Relaxed structures: Zn0.3125Cd0.6875Se/Cd0.25Mg0.75Se on InP(001)

Each layer is strained to the substrate's lattice, and an alloy is one quasirandom cell.

A superlattice of the two layers (Cd22Mg17Se48Zn9), relaxed in r2SCAN:
96
Lattice="8.3226 0 0 0 8.3226 0 0 0 36.5584" pbc="T T T"
Zn 4.198 0.029 0.701
Zn 8.282 0.025 0.698
Cd 4.203 4.144 0.707
Zn 8.276 4.137 0.711
Se 2.08 0.005 1.973
Se 6.241 0.097 2.135
Se 1.968 4.167 2.081
Se 6.35 4.065 2.241
Cd 2.07 2.053 3.641
Cd 2.06 6.282 3.641
Zn 6.266 2.055 3.659
Cd 6.256 6.273 3.702
Se 4.265 2.079 5.114
Se 8.226 2.062 5.144
Se 0.028 6.238 5.301
Se 4.127 6.241 5.269
Cd 0.018 0.044 6.831
Cd 4.132 0.052 6.82
Cd 0.021 4.097 6.838
Cd 4.135 4.106 6.827
Se 6.241 0.003 8.387
Se 6.238 4.156 8.415
Se 2.067 0.114 8.486
Se 2.079 4.032 8.515
Zn 2.054 2.055 9.998
Cd 6.274 2.064 10.01
Cd 2.049 6.249 9.99
Cd 6.274 6.256 9.996
Se 4.053 1.966 11.429
Se 0.11 2.08 11.536
Se 4.169 6.351 11.562
Se 8.314 6.238 11.667
Cd 4.169 4.114 12.947
Zn 0.009 0.037 12.958
Zn 4.163 0.041 12.951
Zn 0.007 4.121 12.961
Se 2.089 0.015 14.301
Se 6.244 0.13 14.329
Se 6.352 4.034 14.425
Se 1.981 4.156 14.395
Cd 6.249 6.27 15.845
Zn 6.265 2.057 15.895
Cd 2.08 6.276 15.937
Cd 2.087 2.057 15.97
Se 4.308 2.078 17.413
Se 8.198 2.11 17.416
Se 4.194 6.248 17.514
Se 8.294 6.197 17.51
Mg 4.222 0.026 18.961
Cd 8.271 0.02 19.02
Mg 4.213 4.139 18.959
Mg 8.27 4.131 18.992
Se 2.087 4.138 20.398
Se 2.152 0.025 20.464
Se 6.234 4.151 20.548
Se 6.169 0.013 20.617
Cd 2.091 6.226 22.04
Cd 2.091 2.102 22.089
Mg 6.236 2.099 22.086
Mg 6.237 6.227 22.055
Se 8.271 2.085 23.641
Se 4.217 6.238 23.62
Se 8.273 6.242 23.605
Se 4.218 2.088 23.657
Mg 4.178 4.174 25.123
Mg 8.306 4.175 25.122
Mg 4.177 8.313 25.122
Mg 8.306 8.314 25.121
Se 2.085 4.226 26.58
Se 6.237 4.166 26.639
Se 2.081 8.267 26.593
Se 6.24 8.32 26.65
Cd 2.099 2.092 28.149
Mg 6.226 2.089 28.134
Mg 6.223 6.237 28.146
Mg 2.095 6.239 28.161
Se 8.313 6.168 29.613
Se 4.225 2.09 29.732
Se 8.261 2.15 29.668
Se 4.166 6.238 29.68
Mg 4.179 4.18 31.225
Mg 8.294 4.179 31.225
Mg 4.185 8.309 31.196
Cd 8.294 8.302 31.167
Se 2.072 4.183 32.683
Se 2.115 8.306 32.687
Se 6.24 4.177 32.768
Se 6.201 8.31 32.773
Mg 6.263 2.075 34.247
Cd 2.049 2.078 34.288
Mg 6.263 6.251 34.285
Cd 2.049 6.251 34.353
Se 4.224 1.974 35.77
Se 4.238 6.355 35.827
Se 8.252 2.087 35.869
Se 8.236 6.239 35.924
